Relaxed structures: Fm-3m NaH(100) on P21/c ZrO2(110)

7 cells of NaH(100) on 2 of ZrO2(110), with [01-3] along [1-10]; the film is strained by +0.8% and −3.1% in the plane and +0.6% along its normal. The learned potential PET-MAD placed the film on the substrate, for up to three pairs of terminations. DFT then relaxed up to 6 Å on each side of the interface, with the rest of the substrate held and the rest of the film rigid, and the same atoms of each slab alone.

The interface (56 H, 56 Na, 80 O and 40 Zr atoms), relaxed in r2SCAN+rVV10:
232
Lattice="-0.8306 7.2795 0 -10.6364 0 0 0 0 50.4" pbc="T T F"
O -7.856 4.173 7.308
O -2.538 4.173 7.308
O -10.375 4.269 7.363
O -5.057 4.269 7.363
O -7.554 7.166 7.438
O -2.236 7.166 7.438
O -9.332 0.494 7.644
O -4.014 0.494 7.644
Zr -9.202 2.585 7.681
Zr -3.884 2.585 7.681
Zr -9.099 5.926 7.808
Zr -3.781 5.926 7.808
O -10.879 2.266 8.803
O -5.561 2.266 8.803
Zr -6.532 4.085 8.935
Zr -1.214 4.085 8.935
Zr -5.697 0.221 9.089
Zr -0.379 0.221 9.089
O -8.201 2.708 9.332
O -2.883 2.708 9.332
O -10.58 5.817 9.399
O -5.261 5.817 9.399
O -7.942 5.721 9.514
O -2.624 5.721 9.514
O -9.55 0.74 10.943
O -6.898 0.65 10.863
O -4.232 0.74 10.943
O -1.58 0.65 10.863
O -6.539 3.644 11.033
O -1.221 3.644 11.033
Zr -9.193 6.253 11.174
Zr -3.875 6.253 11.174
Zr -8.265 2.401 11.378
Zr -2.947 2.401 11.378
O -9.199 4.216 11.617
O -3.881 4.216 11.617
O -10.942 5.966 12.346
O -5.623 5.966 12.346
Zr -5.677 0.512 12.655
Zr -0.359 0.512 12.655
Zr -10.941 3.964 12.847
Zr -5.623 3.964 12.847
O -8.283 6.591 12.954
O -2.964 6.591 12.954
O -9.709 2.185 13.062
O -7.05 2.24 13.115
O -4.391 2.185 13.062
O -1.732 2.24 13.115
O -6.909 4.419 14.508
O -1.591 4.419 14.508
O -9.568 4.474 14.562
O -4.25 4.474 14.562
O -5.676 0.068 14.67
O -0.358 0.068 14.67
Zr -8.336 2.695 14.776
Zr -3.018 2.695 14.776
Zr -8.282 6.147 14.969
Zr -2.963 6.147 14.969
O -8.335 0.693 15.278
O -3.017 0.693 15.278
O -10.111 2.43 15.984
O -4.793 2.43 15.984
Zr -10.995 4.255 16.293
Zr -5.677 4.255 16.293
Zr -10.11 0.428 16.486
Zr -4.792 0.428 16.486
O -7.452 3.055 16.592
O -2.134 3.055 16.592
O -9.709 5.928 16.701
O -4.391 5.928 16.701
O -7.05 5.983 16.754
O -1.732 5.983 16.754
O -6.079 0.883 18.147
O -0.76 0.883 18.147
O -8.738 0.938 18.2
O -3.419 0.938 18.2
O -10.995 3.811 18.308
O -5.676 3.811 18.308
Zr -8.336 6.438 18.415
Zr -3.018 6.438 18.415
Zr -7.451 2.611 18.607
Zr -2.133 2.611 18.607
O -8.335 4.436 18.916
O -3.017 4.436 18.916
O -10.085 6.175 19.646
O -4.779 6.183 19.644
Zr -10.168 0.72 19.899
Zr -4.865 0.721 19.903
Zr -10.084 4.152 20.108
Zr -4.781 4.16 20.105
O -7.446 6.763 20.237
O -2.1 6.758 20.209
O -8.874 2.377 20.341
O -3.574 2.389 20.332
O -6.229 2.459 20.403
O -0.898 2.456 20.376
O -0.733 4.64 21.748
O -6.05 4.643 21.758
O -3.399 4.646 21.843
O -10.227 0.407 21.92
O -4.945 0.381 21.925
O -8.719 4.574 21.881
Zr -7.442 2.9 22.148
Zr -2.131 2.916 22.08
Zr -7.415 6.292 22.303
Zr -2.091 6.347 22.266
O -2.223 0.875 22.432
O -7.505 0.856 22.563
O -3.794 2.65 23.473
Zr -4.792 4.474 23.517
Zr -9.209 0.498 23.637
Zr -3.901 0.548 23.584
O -9.135 2.609 23.632
Zr -10.23 4.416 23.552
O -1.193 3.203 23.826
O -6.438 3.243 23.855
O -3.513 6.169 23.938
O -0.799 6.211 23.908
O -8.851 6.055 23.958
O -6.087 6.176 23.963
Na -7.306 4.734 25.355
H -4.39 1.102 25.473
Na -2.689 2.877 25.574
H -4.531 4.394 25.629
H -10.44 4.47 25.638
H -9.285 0.587 25.69
Na -6.658 1.678 25.665
Na -1.945 6.486 25.777
Na -10.097 2.445 26.307
H -1.518 1.258 26.377
Na -5.217 6.477 26.446
Na -9.331 6.022 26.544
H -7.968 3.181 26.664
H -7.316 6.644 26.707
Na -1.839 1.215 28.604
H -1.663 6.347 28.56
H -3.961 0.101 28.698
H -10.302 2.314 28.813
Na -5.012 2.275 28.844
H -2.821 3.3 28.806
Na -8.031 3.373 28.804
Na -0.66 4.337 28.909
H -9.264 5.487 28.854
Na -7.045 6.468 28.909
Na -9.269 0.345 28.994
H -5.91 4.413 28.982
Na -3.815 5.307 28.995
H -7.125 1.27 29.062
H -9.303 0.209 31.296
Na -3.984 0.209 31.296
Na -7.142 1.249 31.296
H -1.824 1.249 31.296
Na -10.3 2.289 31.296
H -4.981 2.289 31.296
H -8.139 3.329 31.296
Na -2.821 3.329 31.296
Na -5.978 4.369 31.296
H -0.66 4.369 31.296
Na -9.136 5.409 31.296
H -3.818 5.409 31.296
H -6.976 6.449 31.296
Na -1.657 6.449 31.296
Na -9.303 0.209 33.691
H -3.984 0.209 33.691
H -7.142 1.249 33.691
Na -1.824 1.249 33.691
H -10.3 2.289 33.691
Na -4.981 2.289 33.691
Na -8.139 3.329 33.691
H -2.821 3.329 33.691
H -5.978 4.369 33.691
Na -0.66 4.369 33.691
H -9.136 5.409 33.691
Na -3.818 5.409 33.691
Na -6.976 6.449 33.691
H -1.657 6.449 33.691
H -9.303 0.209 36.085
Na -3.984 0.209 36.085
Na -7.142 1.249 36.085
H -1.824 1.249 36.085
Na -10.3 2.289 36.085
H -4.981 2.289 36.085
H -8.139 3.329 36.085
Na -2.821 3.329 36.085
Na -5.978 4.369 36.085
H -0.66 4.369 36.085
Na -9.136 5.409 36.085
H -3.818 5.409 36.085
H -6.976 6.449 36.085
Na -1.657 6.449 36.085
Na -9.303 0.209 38.48
H -3.984 0.209 38.48
H -7.142 1.249 38.48
Na -1.824 1.249 38.48
H -10.3 2.289 38.48
Na -4.981 2.289 38.48
Na -8.139 3.329 38.48
H -2.821 3.329 38.48
H -5.978 4.369 38.48
Na -0.66 4.369 38.48
H -9.136 5.409 38.48
Na -3.818 5.409 38.48
Na -6.976 6.449 38.48
H -1.657 6.449 38.48
H -9.3 0.215 40.857
Na -3.975 0.215 40.865
Na -7.133 1.255 40.865
H -1.821 1.255 40.857
Na -10.29 2.295 40.865
H -4.979 2.295 40.857
H -8.136 3.335 40.857
Na -2.812 3.335 40.865
Na -5.969 4.375 40.865
H -0.658 4.375 40.857
Na -9.127 5.415 40.865
H -3.815 5.415 40.857
H -6.973 6.455 40.857
Na -1.648 6.455 40.865
Na -9.302 0.208 43.247
Na -1.823 1.248 43.247
Na -4.981 2.288 43.247
Na -8.138 3.328 43.247
Na -0.659 4.368 43.247
Na -3.817 5.408 43.247
Na -6.975 6.448 43.247
H -3.986 0.212 43.265
H -7.144 1.252 43.265
H -10.301 2.292 43.265
H -2.823 3.332 43.265
H -5.98 4.372 43.265
H -9.138 5.412 43.265
H -1.659 6.452 43.265

The strained slab of Fm-3m NaH(100) alone (56 H and 56 Na atoms), relaxed in r2SCAN+rVV10:
112
Lattice="-0.8306 7.2795 0 -10.6364 0 0 0 0 30.24" pbc="T T F"
H -8.179 3.325 6.749
H -9.341 0.202 6.756
Na -4.021 0.195 6.759
Na -7.181 1.235 6.768
H -1.864 1.239 6.751
Na -10.328 2.28 6.765
H -5.02 2.283 6.752
Na -2.849 3.319 6.767
Na -6.015 4.354 6.763
H -0.697 4.361 6.753
Na -9.168 5.395 6.769
H -3.854 5.4 6.76
H -7.012 6.443 6.754
Na -1.69 6.445 6.767
Na -1.861 1.236 9.147
H -10.341 2.283 9.149
Na -5.016 2.281 9.147
Na -0.7 4.357 9.149
Na -7.009 6.441 9.15
Na -9.34 0.198 9.155
H -4.022 0.204 9.154
H -7.183 1.249 9.15
Na -8.177 3.32 9.155
H -2.86 3.32 9.157
H -6.022 4.364 9.154
H -9.174 5.405 9.156
Na -3.854 5.401 9.153
H -1.694 6.441 9.156
H -9.338 0.2 11.522
Na -4.02 0.2 11.522
Na -7.177 1.24 11.522
H -1.859 1.24 11.522
Na -10.335 2.28 11.522
H -5.017 2.28 11.522
H -8.174 3.32 11.522
Na -2.856 3.32 11.522
Na -6.014 4.36 11.522
H -0.696 4.36 11.522
Na -9.171 5.4 11.522
H -3.853 5.4 11.522
H -7.011 6.44 11.522
Na -1.693 6.44 11.522
Na -9.338 0.2 13.917
H -4.02 0.2 13.917
H -7.177 1.24 13.917
Na -1.859 1.24 13.917
H -10.335 2.28 13.917
Na -5.017 2.28 13.917
Na -8.174 3.32 13.917
H -2.856 3.32 13.917
H -6.014 4.36 13.917
Na -0.696 4.36 13.917
H -9.171 5.4 13.917
Na -3.853 5.4 13.917
Na -7.011 6.44 13.917
H -1.693 6.44 13.917
H -9.338 0.2 16.311
Na -4.02 0.2 16.311
Na -7.177 1.24 16.311
H -1.859 1.24 16.311
Na -10.335 2.28 16.311
H -5.017 2.28 16.311
H -8.174 3.32 16.311
Na -2.856 3.32 16.311
Na -6.014 4.36 16.311
H -0.696 4.36 16.311
Na -9.171 5.4 16.311
H -3.853 5.4 16.311
H -7.011 6.44 16.311
Na -1.693 6.44 16.311
Na -9.338 0.2 18.706
H -4.02 0.2 18.706
H -7.177 1.24 18.706
Na -1.859 1.24 18.706
H -10.335 2.28 18.706
Na -5.017 2.28 18.706
Na -8.174 3.32 18.706
H -2.856 3.32 18.706
H -6.014 4.36 18.706
Na -0.696 4.36 18.706
H -9.171 5.4 18.706
Na -3.853 5.4 18.706
Na -7.011 6.44 18.706
H -1.693 6.44 18.706
H -9.335 0.207 21.083
Na -4.011 0.206 21.09
Na -7.168 1.246 21.09
H -1.857 1.247 21.083
Na -10.326 2.286 21.09
H -5.014 2.287 21.083
H -8.172 3.326 21.083
Na -2.847 3.326 21.09
Na -6.005 4.366 21.09
H -0.693 4.366 21.083
Na -9.162 5.406 21.09
H -3.851 5.406 21.083
H -7.008 6.446 21.083
Na -1.683 6.446 21.09
Na -9.337 0.199 23.473
H -4.021 0.203 23.491
H -7.179 1.243 23.491
Na -1.858 1.239 23.473
H -10.337 2.283 23.491
Na -5.016 2.279 23.473
Na -8.174 3.319 23.473
H -2.858 3.323 23.491
H -6.016 4.363 23.491
Na -0.695 4.359 23.473
H -9.173 5.403 23.491
Na -3.853 5.399 23.473
Na -7.01 6.439 23.473
H -1.694 6.443 23.491
